Relaxed structures from a DFT study of one H2O molecule in amorphous SiO2 of low density

They can include metastable forms, forms that only their symmetry keeps from distorting, and reference structures, such as a clean host or a free molecule. Many lattices were held, and may come from another functional. Learned potentials proposed many of the starting structures, and made any amorphous part.

A cell of the film with one added H2O (2 H, 73 O and 36 Si atoms), relaxed in r2SCAN+rVV10:
111
Lattice="12.318 -0.1508 -0.2036 -0.1481 12.188 0.2682 -0.2065 0.2695 12.4608" pbc="T T T"
O 3.639 2.758 0.275
O 5.893 11.707 0.332
Si 11.798 1.926 0.428
O 5.245 9.153 0.453
O 9.305 11.18 0.514
Si 12.048 7.132 0.572
O 1.083 2.352 0.727
O 6.139 2.016 0.836
Si 5.074 3.241 0.85
O 10.893 3.182 0.832
O 3.44 11.036 0.833
Si 10.451 4.706 1.005
O 11.814 5.591 1.016
Si 4.273 7.996 1.048
Si 10.832 11.345 1.06
O 11.316 0.66 1.339
O 5.149 6.955 1.886
O -0.004 8.118 2.105
O 3.233 8.741 2.062
Si 2.857 10.325 2.163
O 11.067 10.262 2.232
O 1.26 10.466 2.173
O 4.931 3.737 2.367
O 9.61 4.841 2.369
O 7.547 6.509 2.84
Si 0.079 9.555 2.794
Si 6.009 6.87 3.24
Si 8.414 5.223 3.355
O 7.366 3.982 3.516
O 3.422 10.998 3.515
Si 5.748 4.06 3.716
O 5.436 5.616 4.13
O 5.921 8.242 4.099
O 0.363 9.228 4.342
O 3.503 1.008 4.69
O 5.257 3.038 4.835
O 9.073 5.64 4.774
Si 3.083 11.609 4.978
O 1.54 11.283 5.424
Si 4.291 2.052 5.649
O 9.944 8.069 5.582
Si 6.343 8.505 5.653
Si 0.967 9.783 5.734
Si 8.959 6.794 5.878
O 7.077 9.93 5.866
O 7.409 7.32 6.007
O 4.027 10.845 6.064
O 2.256 8.944 6.311
O 3.213 2.95 6.463
H 5.185 5.488 6.501
O 9.593 10.547 6.45
O 7.691 0.139 6.623
O 5.204 1.135 6.604
O 4.975 8.457 6.551
O 12.036 9.56 6.556
Si 10.466 9.187 6.668
Si 3.721 9.46 6.865
Si 8.046 10.777 6.865
O 9.415 6.174 7.316
O 5.457 5.136 7.361
Si 6.433 0.677 7.516
H 6.236 5.661 7.601
Si 2.905 3.039 8.045
O 10.16 8.53 8.13
O 1.852 1.872 8.435
O 7.926 10.22 8.388
O 6.808 1.94 8.468
O 2.265 4.457 8.528
O 3.636 9.703 8.457
Si 9.367 7.181 8.589
O 4.282 2.74 8.821
O 5.831 11.626 8.762
O 7.769 7.369 8.855
Si 5.745 2.652 9.469
Si 6.786 10.529 9.497
O 2.208 11.633 9.524
Si 1.607 0.818 9.625
O 0.031 0.428 9.665
Si 3.074 10.32 9.841
O 6.136 9.104 9.909
O 6.31 4.087 9.97
Si 2.377 5.035 10.044
O 9.998 6.66 9.98
O 1.887 6.567 10.191
Si 6.946 7.741 10.201
O 3.913 4.997 10.452
O 9.645 12.254 10.491
O 5.891 6.625 10.616
O 2.192 9.174 10.572
Si 11.321 0.345 10.678
O 5.496 1.721 10.774
Si 5.435 5.12 10.874
O 4.23 10.826 10.864
O 7.411 11.066 10.876
O 2.061 1.458 11.06
O 1.601 4.06 11.09
O 11.322 1.837 11.327
Si 2.041 7.742 11.298
O 8.061 7.811 11.385
Si 9.447 6.979 11.486
Si 8.471 12.036 11.593
O 7.875 1.228 11.752
Si 2.003 2.782 12.021
Si 6.294 1.273 12.1
O 0.729 7.734 12.21
O 11.541 11.474 12.154
O 9.311 5.554 12.258
O 3.306 7.497 12.3
O 10.487 7.911 12.296
O 5.512 4.716 12.436
Si 4.56 10.899 12.439

A cell of the film with one added H2O (2 H, 73 O and 36 Si atoms), relaxed in r2SCAN+rVV10:
111
Lattice="12.318 -0.1508 -0.2036 -0.1481 12.188 0.2682 -0.2065 0.2695 12.4608" pbc="T T T"
O 3.649 2.703 0.284
O 5.88 11.71 0.312
Si 11.798 1.923 0.432
O 5.27 9.167 0.513
O 9.296 11.212 0.509
Si 12.076 7.125 0.593
O 1.079 2.372 0.738
O 6.153 2.017 0.826
O 10.893 3.177 0.847
O 3.433 11.03 0.838
Si 5.065 3.222 0.86
Si 10.454 4.703 1.009
O 11.836 5.573 1.034
Si 4.272 7.989 1.037
Si 10.825 11.346 1.055
O 11.326 0.655 1.343
O 2.407 5.339 1.624
H 1.484 5.085 1.77
O 5.145 6.937 1.865
O 3.212 8.72 2.043
O -0.02 8.1 2.139
Si 2.845 10.303 2.156
O 11.054 10.254 2.219
O 1.247 10.453 2.162
H 2.921 4.895 2.312
O 4.915 3.688 2.392
O 9.607 4.848 2.367
O 7.54 6.506 2.836
Si 0.066 9.553 2.797
Si 5.996 6.862 3.225
Si 8.41 5.228 3.357
O 7.367 3.979 3.518
O 3.407 10.973 3.514
Si 5.751 4.052 3.73
O 5.417 5.604 4.099
O 5.902 8.228 4.092
O 0.349 9.252 4.349
O 3.523 1.003 4.667
O 9.075 5.644 4.774
O 5.268 3.047 4.874
Si 3.084 11.604 4.97
O 1.539 11.304 5.425
Si 4.283 2.043 5.65
O 9.947 8.075 5.579
Si 6.327 8.488 5.647
Si 0.957 9.807 5.738
Si 8.957 6.8 5.88
O 7.05 9.925 5.852
O 7.411 7.325 5.997
O 4.024 10.849 6.063
O 2.242 8.962 6.314
O 9.568 10.55 6.439
O 3.184 2.933 6.45
O 4.959 8.452 6.545
O 7.661 0.131 6.62
O 5.178 1.133 6.63
O 12.023 9.595 6.556
Si 10.457 9.2 6.662
Si 3.715 9.461 6.862
Si 8.019 10.767 6.851
O 9.429 6.185 7.314
Si 6.416 0.664 7.527
Si 2.897 3.048 8.038
O 10.167 8.546 8.128
O 7.905 10.213 8.374
O 1.874 1.878 8.47
O 6.803 1.931 8.476
O 2.265 4.469 8.521
O 3.637 9.7 8.456
Si 9.382 7.191 8.588
O 4.321 2.826 8.759
O 5.817 11.621 8.783
O 7.794 7.392 8.869
Si 5.746 2.653 9.476
Si 6.78 10.515 9.499
O 2.224 11.64 9.527
Si 1.611 0.811 9.645
O 0.033 0.429 9.664
Si 3.056 10.304 9.838
O 6.139 9.092 9.927
O 6.311 4.085 9.985
Si 2.38 5.04 10.046
O 10.027 6.67 9.975
O 1.861 6.558 10.202
Si 6.973 7.741 10.216
O 3.93 5.035 10.413
O 2.121 9.172 10.521
O 9.644 12.267 10.481
Si 11.319 0.347 10.675
O 5.937 6.615 10.652
O 5.447 1.723 10.767
Si 5.439 5.126 10.892
O 4.209 10.768 10.882
O 7.421 11.056 10.87
O 2.047 1.438 11.088
O 1.629 4.036 11.078
O 11.326 1.837 11.331
Si 2.041 7.751 11.287
O 8.095 7.822 11.395
Si 9.477 6.983 11.481
Si 8.465 12.046 11.578
O 7.849 1.238 11.706
Si 2.008 2.774 12.034
Si 6.274 1.273 12.082
O 11.529 11.471 12.147
O 9.339 5.552 12.249
O 3.368 7.577 12.207
O 0.765 7.738 12.25
O 10.521 7.897 12.304
O 5.479 4.711 12.451
Si 4.556 10.883 12.452

A cell of the film with one added H2O (2 H, 73 O and 36 Si atoms), relaxed in r2SCAN+rVV10:
111
Lattice="12.318 -0.1508 -0.2036 -0.1481 12.188 0.2682 -0.2065 0.2695 12.4608" pbc="T T T"
O 3.653 2.748 0.253
O 5.931 11.651 0.251
Si 11.804 2.007 0.406
O 5.203 9.12 0.434
O 9.355 11.213 0.454
Si 12.081 7.16 0.563
O 1.096 2.386 0.693
O 6.122 1.943 0.829
O 10.955 3.281 0.847
Si 5.084 3.19 0.855
O 3.494 11.085 0.886
Si 10.884 11.414 0.987
Si 10.458 4.78 1.103
Si 4.217 7.995 1.074
O 11.779 5.713 1.218
O 11.315 0.727 1.294
O 0.374 8.314 1.832
O 5.089 6.943 1.904
O 3.228 8.791 2.095
O 11.147 10.305 2.124
Si 2.923 10.386 2.226
O 1.344 10.652 2.323
O 4.919 3.659 2.374
O 9.568 4.771 2.435
H 9.497 8.373 2.422
Si 0.162 9.617 2.724
O 10.133 7.757 2.811
O 7.481 6.478 2.871
Si 5.937 6.818 3.263
Si 8.376 5.211 3.392
O 7.341 3.957 3.531
O 3.566 10.979 3.583
Si 5.728 4.013 3.722
H 10.129 7.946 3.766
O 5.365 5.553 4.122
O 5.846 8.176 4.145
O 0.326 9.175 4.273
O 3.471 0.978 4.721
O 5.292 2.965 4.841
O 8.994 5.6 4.843
Si 3.086 11.575 5.011
O 1.523 11.227 5.354
Si 4.288 2.019 5.648
O 9.886 8.013 5.601
Si 6.271 8.452 5.693
Si 0.932 9.736 5.669
O 7.009 9.889 5.845
Si 8.882 6.742 5.954
O 7.351 7.294 6.076
O 3.963 10.837 6.166
O 2.208 8.906 6.291
O 3.231 2.974 6.423
O 9.535 10.504 6.412
O 11.99 9.535 6.483
O 7.644 0.095 6.604
O 5.168 1.112 6.646
O 4.914 8.436 6.604
Si 10.429 9.164 6.657
Si 7.988 10.73 6.834
Si 3.649 9.422 6.908
O 9.39 6.166 7.388
Si 6.415 0.642 7.526
Si 2.966 3.048 8.009
O 10.158 8.533 8.131
O 1.976 1.843 8.409
O 7.877 10.168 8.353
O 6.844 1.901 8.469
O 2.321 4.454 8.503
O 3.525 9.63 8.505
Si 9.366 7.199 8.645
O 4.395 2.845 8.723
O 5.811 11.603 8.786
O 7.781 7.41 8.925
Si 5.801 2.65 9.465
Si 6.779 10.502 9.495
O 2.112 11.592 9.548
O 0.012 0.586 9.592
Si 1.613 0.836 9.605
Si 2.98 10.284 9.879
O 6.384 4.076 9.979
Si 2.455 5.035 10.015
O 10.009 6.718 10.043
O 6.115 9.102 9.965
O 2.037 6.586 10.092
O 9.802 0.153 10.17
Si 6.954 7.755 10.269
O 3.989 4.949 10.437
Si 11.321 0.474 10.622
O 5.931 6.608 10.69
O 2.093 9.17 10.651
O 5.47 1.723 10.752
O 7.475 11.052 10.832
Si 5.499 5.09 10.904
O 4.15 10.81 10.872
O 2.068 1.477 11.036
O 1.646 4.09 11.063
O 11.298 1.951 11.299
Si 1.998 7.686 11.281
O 8.066 7.863 11.454
Si 8.496 12.063 11.542
Si 9.466 7.05 11.552
O 7.862 1.234 11.701
Si 2.019 2.802 11.996
O 0.614 7.436 12.031
Si 6.285 1.24 12.065
O 11.588 11.593 12.075
O 9.34 5.637 12.342
O 10.505 7.996 12.348
O 3.209 7.491 12.358
Si 4.546 10.877 12.432
O 5.557 4.661 12.458

A cell of the film with one added H2O (2 H, 73 O and 36 Si atoms), relaxed in r2SCAN+rVV10:
111
Lattice="12.318 -0.1508 -0.2036 -0.1481 12.188 0.2682 -0.2065 0.2695 12.4608" pbc="T T T"
O 3.64 2.721 0.316
O 5.873 11.702 0.315
Si 11.788 1.92 0.434
O 5.237 9.148 0.421
O 9.283 11.19 0.51
Si 12.05 7.131 0.591
O 1.074 2.333 0.742
O 10.888 3.181 0.831
O 3.422 11.02 0.81
O 6.143 1.983 0.852
Si 5.073 3.217 0.879
Si 10.448 4.706 1.012
O 11.814 5.587 1.026
Si 4.28 7.989 1.034
Si 10.811 11.342 1.058
O 11.293 0.657 1.342
O 5.189 6.966 1.855
O 3.238 8.73 2.048
O -0.015 8.106 2.133
Si 2.849 10.312 2.148
O 11.053 10.256 2.225
O 1.251 10.449 2.153
O 4.96 3.69 2.402
O 9.605 4.816 2.379
H 6.51 1.064 2.727
O 7.573 6.51 2.833
Si 0.068 9.556 2.795
Si 6.034 6.887 3.219
Si 8.425 5.228 3.376
O 3.415 10.997 3.491
O 6.42 0.779 3.65
O 7.372 3.991 3.572
Si 5.747 4.085 3.757
H 7.294 0.894 4.045
O 5.437 5.648 4.093
O 5.947 8.261 4.075
O 0.351 9.258 4.347
O 3.507 1.031 4.651
O 9.106 5.662 4.779
O 5.209 3.162 4.937
Si 3.104 11.63 4.949
O 1.557 11.311 5.405
Si 4.277 2.061 5.634
O 9.964 8.093 5.591
Si 6.352 8.507 5.637
Si 0.973 9.819 5.728
Si 8.975 6.816 5.886
O 7.083 9.936 5.859
O 7.428 7.336 5.993
O 4.036 10.867 6.047
O 2.259 8.969 6.293
O 3.152 2.901 6.463
O 4.978 8.473 6.527
O 9.595 10.569 6.455
O 7.68 0.146 6.606
O 5.19 1.155 6.606
O 12.047 9.605 6.56
Si 10.48 9.214 6.675
Si 3.729 9.477 6.839
Si 8.042 10.78 6.858
O 9.441 6.202 7.324
Si 6.416 0.67 7.502
Si 2.888 3.022 8.044
O 10.183 8.559 8.141
O 3.636 9.706 8.436
O 7.923 10.233 8.384
O 1.871 1.854 8.49
O 6.805 1.919 8.479
O 2.257 4.443 8.539
Si 9.388 7.207 8.598
O 5.817 11.617 8.746
O 4.316 2.809 8.764
O 7.797 7.405 8.869
Si 5.747 2.65 9.468
Si 6.772 10.521 9.486
O 2.178 11.597 9.535
O 0.02 0.425 9.674
Si 1.601 0.787 9.658
Si 3.07 10.297 9.827
O 6.13 9.096 9.909
O 6.312 4.087 9.963
O 10.015 6.683 9.992
Si 2.378 5.013 10.059
O 1.858 6.533 10.22
Si 6.96 7.744 10.208
O 3.926 5.015 10.434
O 9.632 12.256 10.486
O 5.921 6.613 10.64
O 2.21 9.138 10.561
Si 11.305 0.344 10.681
O 5.453 1.739 10.776
O 4.224 10.827 10.841
Si 5.444 5.115 10.886
O 7.393 11.068 10.866
O 2.062 1.413 11.098
O 1.631 4.019 11.104
O 11.312 1.835 11.332
Si 2.038 7.721 11.31
O 8.069 7.826 11.4
Si 9.454 6.992 11.496
Si 8.454 12.035 11.582
O 7.849 1.231 11.722
Si 2.009 2.745 12.049
Si 6.272 1.263 12.081
O 0.736 7.745 12.236
O 11.519 11.47 12.154
O 9.312 5.563 12.266
O 3.31 7.47 12.3
O 10.493 7.918 12.315
O 5.503 4.678 12.441
Si 4.543 10.89 12.419

A cell of the film with one added H2O (2 H, 73 O and 36 Si atoms), relaxed in r2SCAN+rVV10:
111
Lattice="12.318 -0.1508 -0.2036 -0.1481 12.188 0.2682 -0.2065 0.2695 12.4608" pbc="T T T"
O 3.601 2.771 0.228
O 5.847 11.722 0.264
Si 11.757 1.944 0.371
O 5.21 9.164 0.39
Si 12.017 7.14 0.52
O 9.263 11.221 0.457
O 1.041 2.381 0.664
O 6.107 2.035 0.751
O 10.85 3.196 0.777
Si 5.038 3.253 0.796
O 3.398 11.04 0.772
Si 10.408 4.721 0.947
O 11.774 5.603 0.975
Si 4.242 8 0.978
Si 10.794 11.363 1.001
O 11.288 0.675 1.283
O 5.123 6.966 1.817
O 3.186 8.736 1.982
O -0.035 8.129 2.051
Si 2.823 10.322 2.102
O 1.227 10.477 2.125
O 11.031 10.274 2.167
O 4.912 3.721 2.321
O 9.56 4.853 2.307
Si 0.041 9.568 2.741
O 7.509 6.527 2.795
Si 5.966 6.883 3.184
Si 8.381 5.247 3.311
O 3.411 10.984 3.449
O 7.335 4.005 3.493
Si 5.714 4.078 3.675
O 5.864 8.254 4.044
O 5.381 5.628 4.053
O 0.322 9.225 4.286
O 3.48 1.004 4.608
O 9.078 5.672 4.71
O 5.22 3.061 4.804
Si 3.059 11.6 4.907
O 1.519 11.273 5.341
H -0.055 6.564 5.43
O 9.887 8.118 5.514
Si 4.244 2.05 5.579
Si 6.304 8.498 5.599
Si 0.929 9.777 5.682
Si 8.932 6.822 5.822
O 7.034 9.929 5.811
O 7.374 7.318 5.927
O 4.006 10.858 6.005
O 0.057 6.886 6.335
O 2.232 8.96 6.261
O 3.144 2.941 6.385
O 9.549 10.572 6.395
O 4.942 8.464 6.507
O 11.993 9.657 6.491
O 7.63 0.144 6.553
O 5.142 1.148 6.563
Si 10.442 9.216 6.604
H 0.754 6.337 6.72
Si 3.695 9.473 6.808
Si 8.002 10.782 6.801
O 9.384 6.203 7.258
Si 6.384 0.677 7.455
Si 2.864 3.05 7.971
O 10.151 8.562 8.07
O 7.884 10.243 8.331
O 1.842 1.884 8.407
O 6.77 1.944 8.406
O 2.225 4.48 8.445
O 3.603 9.717 8.402
Si 9.357 7.214 8.524
O 4.286 2.837 8.697
O 5.784 11.637 8.714
O 7.767 7.43 8.8
Si 5.715 2.66 9.408
Si 6.746 10.537 9.44
O 2.163 11.636 9.473
O -0.007 0.454 9.61
Si 1.572 0.82 9.585
Si 3.034 10.324 9.783
O 6.28 4.093 9.914
O 9.981 6.686 9.919
O 6.096 9.115 9.86
Si 2.349 5.048 9.973
O 1.846 6.574 10.124
Si 6.931 7.762 10.139
O 3.896 5.031 10.341
O 9.605 12.271 10.426
O 2.15 9.178 10.512
Si 11.278 0.363 10.619
O 5.885 6.632 10.551
O 5.418 1.727 10.697
Si 5.41 5.139 10.813
O 4.186 10.835 10.805
O 7.374 11.072 10.82
O 2.028 1.457 11.02
O 1.59 4.059 11.013
Si 2.007 7.745 11.238
O 11.279 1.853 11.271
O 8.035 7.829 11.336
Si 9.423 6.999 11.421
Si 8.429 12.054 11.526
O 7.817 1.248 11.653
Si 6.241 1.284 12.019
Si 1.971 2.79 11.968
O 11.499 11.49 12.092
O 9.284 5.571 12.191
O 3.285 7.498 12.223
O 0.706 7.723 12.164
O 10.464 7.925 12.239
O 5.451 4.737 12.375
Si 4.518 10.907 12.379

A cell of the film with one added H2O (2 H, 73 O and 36 Si atoms), relaxed in r2SCAN+rVV10:
111
Lattice="12.318 -0.1508 -0.2036 -0.1481 12.188 0.2682 -0.2065 0.2695 12.4608" pbc="T T T"
O 5.799 4.362 0.02
O 3.689 2.719 0.28
O 5.968 11.619 0.276
Si 11.84 1.974 0.424
O 5.24 9.088 0.453
O 9.388 11.181 0.473
Si 12.117 7.132 0.58
O 1.131 2.355 0.715
O 6.158 1.911 0.851
Si 5.121 3.161 0.879
O 10.989 3.247 0.863
O 3.527 11.052 0.894
Si 10.917 11.379 1.007
Si 10.497 4.748 1.12
Si 4.252 7.966 1.095
O 11.821 5.679 1.227
O 11.349 0.693 1.312
O 5.124 6.914 1.924
O 0.413 8.28 1.854
O 3.267 8.765 2.117
O 11.181 10.27 2.144
Si 2.957 10.36 2.239
O 1.378 10.623 2.336
O 4.961 3.629 2.399
H 9.524 8.322 2.436
O 9.609 4.741 2.454
Si 0.199 9.586 2.741
O 10.171 7.722 2.829
O 7.521 6.446 2.884
Si 5.979 6.791 3.28
Si 8.418 5.183 3.412
O 7.383 3.93 3.558
O 3.601 10.963 3.591
Si 5.77 3.988 3.746
H 10.169 7.921 3.782
O 5.407 5.529 4.142
O 5.896 8.151 4.159
O 0.366 9.149 4.291
O 3.514 0.956 4.737
O 5.329 2.947 4.87
O 9.037 5.577 4.86
Si 3.126 11.553 5.023
O 1.564 11.203 5.37
O 9.929 7.99 5.625
Si 4.326 1.994 5.669
Si 6.317 8.427 5.708
Si 0.975 9.712 5.686
O 7.057 9.863 5.863
Si 8.927 6.717 5.974
O 7.395 7.268 6.095
O 4.007 10.811 6.173
O 2.25 8.882 6.306
O 3.265 2.941 6.447
O 9.581 10.479 6.438
O 12.035 9.511 6.502
O 7.688 0.068 6.625
O 4.958 8.411 6.615
O 5.21 1.085 6.662
Si 10.475 9.138 6.681
Si 3.693 9.398 6.919
Si 8.032 10.704 6.856
O 9.436 6.141 7.407
Si 6.455 0.613 7.544
Si 3 3.019 8.033
O 10.21 8.505 8.156
O 2.005 1.82 8.437
O 7.919 10.139 8.373
O 6.88 1.867 8.494
O 2.359 4.428 8.524
O 3.571 9.607 8.515
O 4.429 2.812 8.747
Si 9.412 7.172 8.666
O 5.849 11.57 8.799
O 7.827 7.381 8.944
Si 5.835 2.615 9.489
Si 6.817 10.47 9.513
O 0.053 0.544 9.616
Si 1.652 0.805 9.63
O 2.163 11.568 9.565
Si 3.028 10.257 9.892
O 6.42 4.039 10.004
Si 2.492 5.005 10.038
O 6.154 9.068 9.98
O 2.071 6.555 10.115
O 10.052 6.691 10.066
O 9.838 0.121 10.191
Si 6.994 7.722 10.285
O 4.026 4.92 10.459
Si 11.358 0.437 10.642
O 5.973 6.573 10.705
O 2.139 9.142 10.661
O 5.503 1.687 10.775
Si 5.536 5.058 10.926
O 4.199 10.777 10.886
O 7.508 11.024 10.85
O 2.106 1.443 11.063
O 1.685 4.057 11.084
O 11.339 1.916 11.317
Si 2.033 7.662 11.299
O 8.103 7.832 11.474
Si 9.503 7.02 11.573
Si 8.53 12.033 11.561
O 7.897 1.204 11.72
Si 2.056 2.771 12.02
O 0.642 7.424 12.039
Si 6.32 1.208 12.087
O 11.622 11.556 12.097
O 9.376 5.605 12.361
O 3.238 7.464 12.382
O 10.536 7.967 12.377
Si 4.586 10.844 12.448
